Relaxed structures from a DFT study of the reaction Al (adatom) + Si (top layer) → Al (top layer) + Si (adatom) (incorporation of an adatom) on clean Si(001)-2×1, strained by −3.0% in its plane

They can include metastable forms and reference structures, such as a clean host or a free molecule. Learned potentials proposed many of the starting structures, and made any amorphous part.

A slab (AlH32Si112, net moment 1 μB), relaxed in r2SCAN+rVV10 with the first 64 atoms held:
145
Lattice="14.9135 0 0 0 14.9135 0 0 0 25" pbc="T T F"
H 1.864 0.753 6
H 5.593 0.753 6
H 9.321 0.753 6
H 13.049 0.753 6
H 1.864 2.975 6
H 5.593 2.975 6
H 9.321 2.975 6
H 13.049 2.975 6
H 1.864 4.482 6
H 5.593 4.482 6
H 9.321 4.482 6
H 13.049 4.482 6
H 1.864 6.704 6
H 5.593 6.704 6
H 9.321 6.704 6
H 13.049 6.704 6
H 1.864 8.21 6
H 5.593 8.21 6
H 9.321 8.21 6
H 13.049 8.21 6
H 1.864 10.432 6
H 5.593 10.432 6
H 9.321 10.432 6
H 13.049 10.432 6
H 1.864 11.938 6
H 5.593 11.938 6
H 9.321 11.938 6
H 13.049 11.938 6
H 1.864 14.16 6
H 5.593 14.16 6
H 9.321 14.16 6
H 13.049 14.16 6
Si 1.864 1.864 6.993
Si 5.593 1.864 6.993
Si 9.321 1.864 6.993
Si 13.049 1.864 6.993
Si 1.864 5.593 6.993
Si 5.593 5.593 6.993
Si 9.321 5.593 6.993
Si 13.049 5.593 6.993
Si 1.864 9.321 6.993
Si 5.593 9.321 6.993
Si 9.321 9.321 6.993
Si 13.049 9.321 6.993
Si 1.864 13.049 6.993
Si 5.593 13.049 6.993
Si 9.321 13.049 6.993
Si 13.049 13.049 6.993
Si 0 1.864 8.38
Si 3.728 1.864 8.38
Si 7.457 1.864 8.38
Si 11.185 1.864 8.38
Si 0 5.593 8.38
Si 3.728 5.593 8.38
Si 7.457 5.593 8.38
Si 11.185 5.593 8.38
Si 0 9.321 8.38
Si 3.728 9.321 8.38
Si 7.457 9.321 8.38
Si 11.185 9.321 8.38
Si 0 13.049 8.38
Si 3.728 13.049 8.38
Si 7.457 13.049 8.38
Si 11.185 13.049 8.38
Si 3.755 0 9.764
Si 14.86 0.002 9.766
Si 3.795 3.729 9.772
Si 7.451 3.729 9.777
Si 11.242 3.73 9.778
Si 14.891 3.732 9.773
Si 3.742 7.454 9.764
Si 7.385 7.453 9.765
Si 11.198 7.457 9.767
Si 14.855 7.452 9.761
Si 3.785 11.186 9.768
Si 7.421 11.191 9.756
Si 11.236 11.185 9.767
Si 14.899 11.189 9.756
Si 7.409 14.91 9.778
Si 11.207 14.91 9.768
Si 9.321 11.182 11.05
Si 1.85 0.002 11.06
Si 1.889 3.734 11.065
Si 9.351 3.74 11.097
Si 9.284 7.423 11.059
Si 1.838 7.452 11.063
Si 1.883 11.185 11.064
Si 9.312 14.899 11.087
Si 5.57 0.004 11.247
Si 13.028 0.016 11.239
Si 5.554 7.444 11.243
Si 13.028 7.439 11.229
Si 5.614 11.184 11.245
Si 13.081 11.199 11.221
Si 5.628 3.731 11.251
Si 13.072 3.746 11.259
Si 1.873 1.866 12.423
Si 9.334 1.854 12.441
Si 1.866 5.595 12.438
Si 1.845 9.318 12.422
Si 9.228 9.311 12.375
Si 1.878 13.052 12.423
Si 9.349 5.6 12.476
Si 9.342 13.014 12.452
Si 13.067 9.324 12.614
Si 5.606 1.864 12.683
Si 13.056 1.874 12.678
Si 5.609 5.59 12.688
Si 13.028 5.606 12.706
Si 5.565 9.313 12.662
Si 5.592 13.051 12.674
Si 13.088 13.06 12.655
Si 11.051 9.324 13.773
Si 0.099 1.758 13.971
Si 7.56 1.752 13.987
Si 3.648 1.982 13.976
Si 11.115 2.011 13.994
Si 3.649 5.477 13.985
Si 11.085 5.582 14.038
Si 0.08 5.722 13.982
Si 7.558 5.723 14.001
Si 7.499 9.121 13.973
Si 0.064 9.211 13.974
Si 3.619 9.43 13.969
Si 3.645 12.929 13.983
Si 11.158 12.989 13.974
Si 0.106 13.183 13.975
Si 7.543 13.17 13.984
Si 2.742 0.002 14.721
Si 10.21 0.038 14.746
Si 0.993 3.744 14.723
Si 8.463 3.741 14.731
Si 2.724 7.451 14.731
Si 8.329 11.13 14.672
Si 0.978 11.188 14.718
Si 10.402 7.519 15.174
Si 10.6 11.117 15.273
Si 0.539 0.014 15.516
Si 8.005 -0.001 15.52
Si 3.196 3.727 15.513
Si 10.663 3.765 15.504
Si 0.507 7.473 15.516
Si 3.183 11.176 15.509
Si 7.99 7.454 15.566
Al 11.78 9.173 16.378

A slab (AlH32Si112, net moment 1 μB), relaxed in r2SCAN+rVV10 with the first 64 atoms held:
145
Lattice="14.9135 0 0 0 14.9135 0 0 0 25" pbc="T T F"
H 1.864 0.753 6
H 5.593 0.753 6
H 9.321 0.753 6
H 13.049 0.753 6
H 1.864 2.975 6
H 5.593 2.975 6
H 9.321 2.975 6
H 13.049 2.975 6
H 1.864 4.482 6
H 5.593 4.482 6
H 9.321 4.482 6
H 13.049 4.482 6
H 1.864 6.704 6
H 5.593 6.704 6
H 9.321 6.704 6
H 13.049 6.704 6
H 1.864 8.21 6
H 5.593 8.21 6
H 9.321 8.21 6
H 13.049 8.21 6
H 1.864 10.432 6
H 5.593 10.432 6
H 9.321 10.432 6
H 13.049 10.432 6
H 1.864 11.938 6
H 5.593 11.938 6
H 9.321 11.938 6
H 13.049 11.938 6
H 1.864 14.16 6
H 5.593 14.16 6
H 9.321 14.16 6
H 13.049 14.16 6
Si 1.864 1.864 6.993
Si 5.593 1.864 6.993
Si 9.321 1.864 6.993
Si 13.049 1.864 6.993
Si 1.864 5.593 6.993
Si 5.593 5.593 6.993
Si 9.321 5.593 6.993
Si 13.049 5.593 6.993
Si 1.864 9.321 6.993
Si 5.593 9.321 6.993
Si 9.321 9.321 6.993
Si 13.049 9.321 6.993
Si 1.864 13.049 6.993
Si 5.593 13.049 6.993
Si 9.321 13.049 6.993
Si 13.049 13.049 6.993
Si 0 1.864 8.38
Si 3.728 1.864 8.38
Si 7.457 1.864 8.38
Si 11.185 1.864 8.38
Si 0 5.593 8.38
Si 3.728 5.593 8.38
Si 7.457 5.593 8.38
Si 11.185 5.593 8.38
Si 0 9.321 8.38
Si 3.728 9.321 8.38
Si 7.457 9.321 8.38
Si 11.185 9.321 8.38
Si 0 13.049 8.38
Si 3.728 13.049 8.38
Si 7.457 13.049 8.38
Si 11.185 13.049 8.38
Si 7.415 0.007 9.782
Si 11.209 0.004 9.768
Si 14.848 0.005 9.775
Si 3.784 3.723 9.762
Si 7.434 3.721 9.765
Si 11.236 3.724 9.769
Si 14.899 3.722 9.757
Si 3.742 7.462 9.761
Si 7.394 7.464 9.765
Si 11.201 7.464 9.764
Si 14.855 7.462 9.763
Si 3.801 11.179 9.777
Si 7.437 11.18 9.772
Si 11.232 11.179 9.782
Si 14.901 11.19 9.762
Si 3.747 14.909 9.76
Si 9.324 0.03 11.092
Si 1.884 3.728 11.062
Si 9.336 3.71 11.071
Si 1.84 7.456 11.062
Si 9.293 7.487 11.06
Si 1.892 11.188 11.063
Si 9.327 11.164 11.097
Si 1.843 14.909 11.061
Si 5.61 3.705 11.233
Si 13.081 3.715 11.223
Si 5.557 7.466 11.232
Si 13.027 7.477 11.232
Si 13.084 11.21 11.234
Si 5.562 14.889 11.234
Si 13.014 0.022 11.261
Si 5.634 11.155 11.268
Si 1.858 1.861 12.419
Si 1.853 5.592 12.427
Si 9.266 5.603 12.361
Si 1.879 9.321 12.422
Si 1.867 13.049 12.432
Si 9.322 13.055 12.414
Si 9.315 1.889 12.498
Si 9.324 9.302 12.5
Si 5.544 5.591 12.619
Si 13.088 5.584 12.612
Si 5.577 1.83 12.66
Si 13.037 1.891 12.71
Si 5.628 9.288 12.723
Si 13.076 9.352 12.658
Si 5.596 13.03 12.676
Si 13.051 13.069 12.679
Si 11.087 5.628 13.78
Si 7.497 5.61 13.857
Si 0.092 1.75 13.977
Si 7.513 1.696 13.965
Si 3.634 1.973 13.966
Si 3.632 5.469 13.97
Si 0.076 5.714 13.977
Si 0.101 9.212 13.968
Si 3.649 9.429 13.981
Si 11.134 9.523 13.956
Si 3.647 12.925 13.983
Si 11.087 12.998 13.962
Si 7.559 13.105 13.962
Si 0.089 13.175 13.984
Si 11.106 2.001 14.087
Si 7.564 9.144 14.105
Si 0.993 3.736 14.717
Si 2.732 7.45 14.718
Si 0.998 11.192 14.723
Si 2.737 14.907 14.722
Si 10.131 0.027 14.764
Si 8.495 11.145 14.751
Si 7.973 3.692 15.02
Si 10.686 7.53 15.009
Si 10.319 3.92 15.213
Si 8.21 7.25 15.373
Si 0.534 0.006 15.52
Si 3.197 3.722 15.506
Si 0.525 7.463 15.509
Si 3.2 11.178 15.516
Si 10.698 11.249 15.507
Si 7.928 14.862 15.506
Al 10.05 5.98 16.708

A slab (AlH32Si112, net moment 1 μB), relaxed in r2SCAN+rVV10 with the first 64 atoms held:
145
Lattice="14.9135 0 0 0 14.9135 0 0 0 25" pbc="T T F"
H 1.864 0.753 6
H 5.593 0.753 6
H 9.321 0.753 6
H 13.049 0.753 6
H 1.864 2.975 6
H 5.593 2.975 6
H 9.321 2.975 6
H 13.049 2.975 6
H 1.864 4.482 6
H 5.593 4.482 6
H 9.321 4.482 6
H 13.049 4.482 6
H 1.864 6.704 6
H 5.593 6.704 6
H 9.321 6.704 6
H 13.049 6.704 6
H 1.864 8.21 6
H 5.593 8.21 6
H 9.321 8.21 6
H 13.049 8.21 6
H 1.864 10.432 6
H 5.593 10.432 6
H 9.321 10.432 6
H 13.049 10.432 6
H 1.864 11.938 6
H 5.593 11.938 6
H 9.321 11.938 6
H 13.049 11.938 6
H 1.864 14.16 6
H 5.593 14.16 6
H 9.321 14.16 6
H 13.049 14.16 6
Si 1.864 1.864 6.993
Si 5.593 1.864 6.993
Si 9.321 1.864 6.993
Si 13.049 1.864 6.993
Si 1.864 5.593 6.993
Si 5.593 5.593 6.993
Si 9.321 5.593 6.993
Si 13.049 5.593 6.993
Si 1.864 9.321 6.993
Si 5.593 9.321 6.993
Si 9.321 9.321 6.993
Si 13.049 9.321 6.993
Si 1.864 13.049 6.993
Si 5.593 13.049 6.993
Si 9.321 13.049 6.993
Si 13.049 13.049 6.993
Si 0 1.864 8.38
Si 3.728 1.864 8.38
Si 7.457 1.864 8.38
Si 11.185 1.864 8.38
Si 0 5.593 8.38
Si 3.728 5.593 8.38
Si 7.457 5.593 8.38
Si 11.185 5.593 8.38
Si 0 9.321 8.38
Si 3.728 9.321 8.38
Si 7.457 9.321 8.38
Si 11.185 9.321 8.38
Si 0 13.049 8.38
Si 3.728 13.049 8.38
Si 7.457 13.049 8.38
Si 11.185 13.049 8.38
Si 3.744 0 9.766
Si 7.398 0 9.768
Si 11.207 0 9.773
Si 14.853 0 9.772
Si 3.763 3.724 9.761
Si 7.446 3.725 9.757
Si 11.254 3.731 9.781
Si 14.879 3.732 9.776
Si 3.742 7.457 9.756
Si 7.406 7.457 9.759
Si 11.235 7.457 9.763
Si 14.847 7.457 9.773
Si 3.763 11.189 9.761
Si 7.446 11.188 9.757
Si 11.254 11.182 9.781
Si 14.88 11.182 9.777
Si 9.322 7.457 11.033
Si 1.841 0 11.069
Si 9.297 0.001 11.07
Si 1.869 3.738 11.077
Si 9.344 3.729 11.07
Si 1.839 7.457 11.056
Si 1.87 11.176 11.078
Si 9.344 11.187 11.07
Si 5.566 0 11.238
Si 5.611 3.69 11.195
Si 5.569 7.456 11.214
Si 5.611 11.222 11.195
Si 13.025 0 11.26
Si 13.076 3.754 11.29
Si 13.031 7.456 11.281
Si 13.075 11.159 11.29
Si 1.866 1.866 12.429
Si 9.325 1.867 12.437
Si 1.863 5.608 12.429
Si 9.378 5.613 12.401
Si 1.863 9.305 12.43
Si 9.377 9.303 12.4
Si 1.866 13.048 12.431
Si 9.326 13.049 12.439
Si 5.56 5.554 12.585
Si 5.559 9.358 12.585
Si 5.595 1.859 12.666
Si 13.064 1.868 12.696
Si 13.064 13.045 12.695
Si 5.595 13.054 12.665
Si 13.063 5.62 12.756
Si 13.061 9.292 12.757
Si 7.52 5.609 13.825
Si 7.519 9.303 13.826
Si 3.645 5.494 13.913
Si 3.645 9.419 13.913
Si 7.538 1.736 13.982
Si 0.108 1.756 14
Si 3.651 1.981 13.969
Si 11.102 1.977 13.989
Si 11.049 5.542 14.03
Si 0.147 5.754 14.043
Si 0.146 9.155 14.044
Si 11.048 9.371 14.029
Si 3.652 12.934 13.971
Si 11.103 12.938 13.991
Si 0.107 13.155 14
Si 7.537 13.175 13.982
Si 2.752 0.001 14.727
Si 10.189 0 14.731
Si 1.034 3.742 14.729
Si 8.472 3.698 14.722
Si 1.031 11.168 14.729
Si 8.471 11.214 14.722
Si 3.171 7.456 15.107
Si 7.912 7.455 15.209
Si 10.39 7.456 15.228
Si 0.554 -0.001 15.525
Si 7.983 -0.001 15.52
Si 10.66 3.735 15.51
Si 3.253 3.755 15.474
Si 3.251 11.159 15.472
Si 10.659 11.178 15.509
Si 0.712 7.455 15.642
Al 5.491 7.455 15.922

A slab (AlH32Si112, net moment 1 μB), relaxed in r2SCAN+rVV10 with the first 64 atoms held:
145
Lattice="14.9135 0 0 0 14.9135 0 0 0 25" pbc="T T F"
H 1.864 0.753 6
H 5.593 0.753 6
H 9.321 0.753 6
H 13.049 0.753 6
H 1.864 2.975 6
H 5.593 2.975 6
H 9.321 2.975 6
H 13.049 2.975 6
H 1.864 4.482 6
H 5.593 4.482 6
H 9.321 4.482 6
H 13.049 4.482 6
H 1.864 6.704 6
H 5.593 6.704 6
H 9.321 6.704 6
H 13.049 6.704 6
H 1.864 8.21 6
H 5.593 8.21 6
H 9.321 8.21 6
H 13.049 8.21 6
H 1.864 10.432 6
H 5.593 10.432 6
H 9.321 10.432 6
H 13.049 10.432 6
H 1.864 11.938 6
H 5.593 11.938 6
H 9.321 11.938 6
H 13.049 11.938 6
H 1.864 14.16 6
H 5.593 14.16 6
H 9.321 14.16 6
H 13.049 14.16 6
Si 1.864 1.864 6.993
Si 5.593 1.864 6.993
Si 9.321 1.864 6.993
Si 13.049 1.864 6.993
Si 1.864 5.593 6.993
Si 5.593 5.593 6.993
Si 9.321 5.593 6.993
Si 13.049 5.593 6.993
Si 1.864 9.321 6.993
Si 5.593 9.321 6.993
Si 9.321 9.321 6.993
Si 13.049 9.321 6.993
Si 1.864 13.049 6.993
Si 5.593 13.049 6.993
Si 9.321 13.049 6.993
Si 13.049 13.049 6.993
Si 0 1.864 8.38
Si 3.728 1.864 8.38
Si 7.457 1.864 8.38
Si 11.185 1.864 8.38
Si 0 5.593 8.38
Si 3.728 5.593 8.38
Si 7.457 5.593 8.38
Si 11.185 5.593 8.38
Si 0 9.321 8.38
Si 3.728 9.321 8.38
Si 7.457 9.321 8.38
Si 11.185 9.321 8.38
Si 0 13.049 8.38
Si 3.728 13.049 8.38
Si 7.457 13.049 8.38
Si 11.185 13.049 8.38
Si 3.787 0 9.768
Si 7.441 0 9.766
Si 11.246 0 9.772
Si 14.891 0 9.773
Si 3.739 3.725 9.757
Si 7.422 3.725 9.761
Si 11.218 3.732 9.777
Si 14.844 3.731 9.781
Si 3.779 7.457 9.759
Si 7.444 7.457 9.756
Si 11.252 7.457 9.773
Si 14.864 7.457 9.763
Si 3.739 11.188 9.757
Si 7.422 11.189 9.761
Si 11.219 11.182 9.776
Si 14.845 11.183 9.782
Si 1.864 7.456 11.033
Si 1.888 -0.001 11.07
Si 9.344 0 11.069
Si 1.841 3.727 11.07
Si 9.315 3.737 11.078
Si 9.346 7.456 11.056
Si 1.841 11.185 11.07
Si 9.316 11.175 11.077
Si 5.619 0.001 11.238
Si 5.574 3.691 11.195
Si 5.617 7.457 11.213
Si 5.574 11.223 11.195
Si 13.073 0 11.26
Si 13.023 3.755 11.29
Si 13.067 7.457 11.281
Si 13.023 11.16 11.29
Si 1.859 1.864 12.438
Si 9.319 1.865 12.431
Si 1.809 5.611 12.401
Si 9.324 5.608 12.43
Si 1.808 9.301 12.402
Si 9.323 9.305 12.429
Si 1.86 13.047 12.437
Si 9.32 13.046 12.429
Si 5.627 5.555 12.585
Si 5.626 9.36 12.584
Si 5.59 1.86 12.665
Si 13.035 1.868 12.695
Si 13.035 13.046 12.696
Si 5.59 13.055 12.666
Si 13.037 5.622 12.758
Si 13.036 9.293 12.756
Si 3.667 5.611 13.827
Si 3.666 9.305 13.826
Si 7.541 5.493 13.913
Si 7.54 9.422 13.912
Si 3.647 1.738 13.981
Si 11.078 1.759 14
Si 0.083 1.975 13.99
Si 7.533 1.98 13.971
Si 0.138 5.542 14.028
Si 11.04 5.759 14.045
Si 11.039 9.16 14.044
Si 0.136 9.371 14.029
Si 0.083 12.937 13.99
Si 7.535 12.933 13.969
Si 3.647 13.179 13.982
Si 11.077 13.158 14
Si 0.996 -0.001 14.731
Si 8.433 0 14.726
Si 2.715 3.7 14.721
Si 10.155 3.746 14.729
Si 2.714 11.216 14.722
Si 10.152 11.172 14.729
Si 8.014 7.458 15.104
Si 0.795 7.457 15.228
Si 3.273 7.459 15.209
Si 3.203 0.002 15.521
Si 10.631 0.002 15.525
Si 0.527 3.735 15.509
Si 7.935 3.755 15.472
Si 0.526 11.178 15.509
Si 7.933 11.16 15.474
Si 10.472 7.459 15.642
Al 5.694 7.459 15.924

A slab (AlH32Si112, net moment 1 μB), relaxed in r2SCAN+rVV10 with the first 64 atoms held:
145
Lattice="14.9135 0 0 0 14.9135 0 0 0 25" pbc="T T F"
H 1.864 0.753 6
H 5.593 0.753 6
H 9.321 0.753 6
H 13.049 0.753 6
H 1.864 2.975 6
H 5.593 2.975 6
H 9.321 2.975 6
H 13.049 2.975 6
H 1.864 4.482 6
H 5.593 4.482 6
H 9.321 4.482 6
H 13.049 4.482 6
H 1.864 6.704 6
H 5.593 6.704 6
H 9.321 6.704 6
H 13.049 6.704 6
H 1.864 8.21 6
H 5.593 8.21 6
H 9.321 8.21 6
H 13.049 8.21 6
H 1.864 10.432 6
H 5.593 10.432 6
H 9.321 10.432 6
H 13.049 10.432 6
H 1.864 11.938 6
H 5.593 11.938 6
H 9.321 11.938 6
H 13.049 11.938 6
H 1.864 14.16 6
H 5.593 14.16 6
H 9.321 14.16 6
H 13.049 14.16 6
Si 1.864 1.864 6.993
Si 5.593 1.864 6.993
Si 9.321 1.864 6.993
Si 13.049 1.864 6.993
Si 1.864 5.593 6.993
Si 5.593 5.593 6.993
Si 9.321 5.593 6.993
Si 13.049 5.593 6.993
Si 1.864 9.321 6.993
Si 5.593 9.321 6.993
Si 9.321 9.321 6.993
Si 13.049 9.321 6.993
Si 1.864 13.049 6.993
Si 5.593 13.049 6.993
Si 9.321 13.049 6.993
Si 13.049 13.049 6.993
Si 0 1.864 8.38
Si 3.728 1.864 8.38
Si 7.457 1.864 8.38
Si 11.185 1.864 8.38
Si 0 5.593 8.38
Si 3.728 5.593 8.38
Si 7.457 5.593 8.38
Si 11.185 5.593 8.38
Si 0 9.321 8.38
Si 3.728 9.321 8.38
Si 7.457 9.321 8.38
Si 11.185 9.321 8.38
Si 0 13.049 8.38
Si 3.728 13.049 8.38
Si 7.457 13.049 8.38
Si 11.185 13.049 8.38
Si 14.895 0.005 9.76
Si 3.741 3.724 9.762
Si 7.41 3.734 9.782
Si 11.204 3.734 9.773
Si 14.841 3.734 9.777
Si 7.44 7.45 9.764
Si 3.787 7.452 9.763
Si 11.248 7.45 9.764
Si 14.9 7.451 9.76
Si 3.743 11.192 9.757
Si 7.405 11.189 9.769
Si 11.207 11.193 9.764
Si 14.858 11.191 9.762
Si 3.794 14.908 9.775
Si 7.433 14.909 9.769
Si 11.227 14.907 9.782
Si 1.885 0.005 11.061
Si 1.836 3.726 11.063
Si 9.315 3.751 11.098
Si 9.349 7.426 11.059
Si 1.888 7.457 11.062
Si 1.844 11.185 11.062
Si 9.305 11.202 11.07
Si 9.319 14.885 11.094
Si 13.079 0.024 11.235
Si 5.558 3.705 11.235
Si 5.615 7.437 11.232
Si 13.085 7.447 11.231
Si 5.56 11.199 11.223
Si 13.032 11.208 11.232
Si 13.008 3.758 11.268
Si 5.628 14.892 11.261
Si 1.861 1.864 12.432
Si 9.319 1.859 12.416
Si 1.85 5.592 12.422
Si 1.875 9.322 12.427
Si 9.372 9.31 12.361
Si 1.87 13.052 12.419
Si 9.318 5.614 12.501
Si 9.326 13.024 12.497
Si 5.552 9.33 12.611
Si 13.098 9.322 12.617
Si 5.59 1.845 12.679
Si 13.045 1.884 12.677
Si 5.568 5.562 12.66
Si 13.015 5.625 12.722
Si 5.604 13.023 12.71
Si 13.065 13.082 12.66
Si 7.552 9.284 13.781
Si 11.145 9.299 13.852
Si 3.639 1.74 13.984
Si 11.083 1.808 13.963
Si 7.554 1.918 13.964
Si 0.082 1.989 13.984
Si 7.509 5.397 13.959
Si 0.08 5.484 13.981
Si 3.628 5.702 13.968
Si 3.651 9.2 13.977
Si 0.095 9.445 13.97
Si 0.094 12.94 13.966
Si 3.636 13.164 13.978
Si 11.127 13.214 13.965
Si 11.079 5.766 14.104
Si 7.535 12.914 14.085
Si 0.991 0.007 14.722
Si 2.731 3.722 14.723
Si 0.996 7.464 14.718
Si 2.735 11.178 14.717
Si 10.147 3.766 14.754
Si 8.508 14.889 14.765
Si 7.946 7.388 15.022
Si 10.661 11.216 15.013
Si 8.315 10.992 15.214
Si 10.43 7.662 15.367
Si 10.711 0.049 15.504
Si 0.529 3.736 15.517
Si 7.943 3.668 15.507
Si 3.203 7.45 15.509
Si 0.531 11.192 15.506
Si 3.193 14.908 15.52
Al 8.618 8.934 16.715

A slab (AlH32Si112, net moment 1 μB), relaxed in r2SCAN+rVV10 with the first 64 atoms held:
145
Lattice="14.9135 0 0 0 14.9135 0 0 0 25" pbc="T T F"
H 1.864 0.753 6
H 5.593 0.753 6
H 9.321 0.753 6
H 13.049 0.753 6
H 1.864 2.975 6
H 5.593 2.975 6
H 9.321 2.975 6
H 13.049 2.975 6
H 1.864 4.482 6
H 5.593 4.482 6
H 9.321 4.482 6
H 13.049 4.482 6
H 1.864 6.704 6
H 5.593 6.704 6
H 9.321 6.704 6
H 13.049 6.704 6
H 1.864 8.21 6
H 5.593 8.21 6
H 9.321 8.21 6
H 13.049 8.21 6
H 1.864 10.432 6
H 5.593 10.432 6
H 9.321 10.432 6
H 13.049 10.432 6
H 1.864 11.938 6
H 5.593 11.938 6
H 9.321 11.938 6
H 13.049 11.938 6
H 1.864 14.16 6
H 5.593 14.16 6
H 9.321 14.16 6
H 13.049 14.16 6
Si 1.864 1.864 6.993
Si 5.593 1.864 6.993
Si 9.321 1.864 6.993
Si 13.049 1.864 6.993
Si 1.864 5.593 6.993
Si 5.593 5.593 6.993
Si 9.321 5.593 6.993
Si 13.049 5.593 6.993
Si 1.864 9.321 6.993
Si 5.593 9.321 6.993
Si 9.321 9.321 6.993
Si 13.049 9.321 6.993
Si 1.864 13.049 6.993
Si 5.593 13.049 6.993
Si 9.321 13.049 6.993
Si 13.049 13.049 6.993
Si 0 1.864 8.38
Si 3.728 1.864 8.38
Si 7.457 1.864 8.38
Si 11.185 1.864 8.38
Si 0 5.593 8.38
Si 3.728 5.593 8.38
Si 7.457 5.593 8.38
Si 11.185 5.593 8.38
Si 0 9.321 8.38
Si 3.728 9.321 8.38
Si 7.457 9.321 8.38
Si 11.185 9.321 8.38
Si 0 13.049 8.38
Si 3.728 13.049 8.38
Si 7.457 13.049 8.38
Si 11.185 13.049 8.38
Si 3.741 0.004 9.762
Si 3.794 3.733 9.775
Si 7.432 3.733 9.768
Si 11.228 3.735 9.781
Si 14.895 3.724 9.76
Si 11.206 7.449 9.766
Si 3.741 7.45 9.757
Si 7.405 7.453 9.768
Si 14.857 7.452 9.762
Si 3.788 11.19 9.763
Si 7.442 11.192 9.765
Si 11.249 11.191 9.764
Si 14.901 11.191 9.761
Si 7.41 14.908 9.782
Si 11.205 14.908 9.772
Si 14.841 14.907 9.777
Si 1.836 0.002 11.063
Si 1.885 3.724 11.061
Si 9.32 3.758 11.092
Si 9.303 7.44 11.072
Si 1.843 7.456 11.062
Si 1.889 11.185 11.063
Si 9.351 11.217 11.06
Si 9.315 14.891 11.096
Si 5.558 0.023 11.234
Si 13.08 3.704 11.234
Si 5.56 7.443 11.223
Si 13.031 7.434 11.233
Si 5.616 11.205 11.233
Si 13.086 11.196 11.231
Si 5.627 3.749 11.261
Si 13.008 14.884 11.268
Si 1.861 1.864 12.431
Si 9.32 1.87 12.412
Si 1.868 5.589 12.419
Si 1.875 9.32 12.428
Si 9.372 9.333 12.363
Si 1.851 13.05 12.423
Si 9.324 5.618 12.499
Si 9.32 13.031 12.501
Si 5.552 9.312 12.613
Si 13.098 9.321 12.618
Si 13.046 1.844 12.677
Si 5.59 1.883 12.679
Si 5.603 5.619 12.708
Si 13.063 5.558 12.658
Si 13.013 13.016 12.723
Si 5.569 13.079 12.66
Si 7.551 9.361 13.783
Si 11.145 9.346 13.856
Si 0.082 1.736 13.983
Si 7.555 1.809 13.96
Si 11.082 1.919 13.96
Si 3.639 1.991 13.983
Si 11.128 5.425 13.966
Si 3.635 5.481 13.976
Si 0.092 5.699 13.966
Si 0.095 9.195 13.97
Si 3.651 9.444 13.979
Si 3.629 12.942 13.969
Si 0.079 13.155 13.98
Si 7.511 13.246 13.959
Si 7.532 5.727 14.086
Si 11.079 12.872 14.107
Si 2.732 0.009 14.723
Si 0.99 3.719 14.722
Si 2.733 7.466 14.717
Si 0.997 11.176 14.719
Si 8.51 3.753 14.759
Si 10.145 14.874 14.75
Si 10.662 7.425 15.008
Si 7.959 11.256 15.02
Si 8.316 7.649 15.213
Si 10.439 10.98 15.381
Si 7.943 0.062 15.507
Si 3.193 3.736 15.518
Si 10.711 3.676 15.505
Si 0.529 7.447 15.506
Si 3.204 11.194 15.51
Si 0.529 14.903 15.515
Al 8.602 9.704 16.72
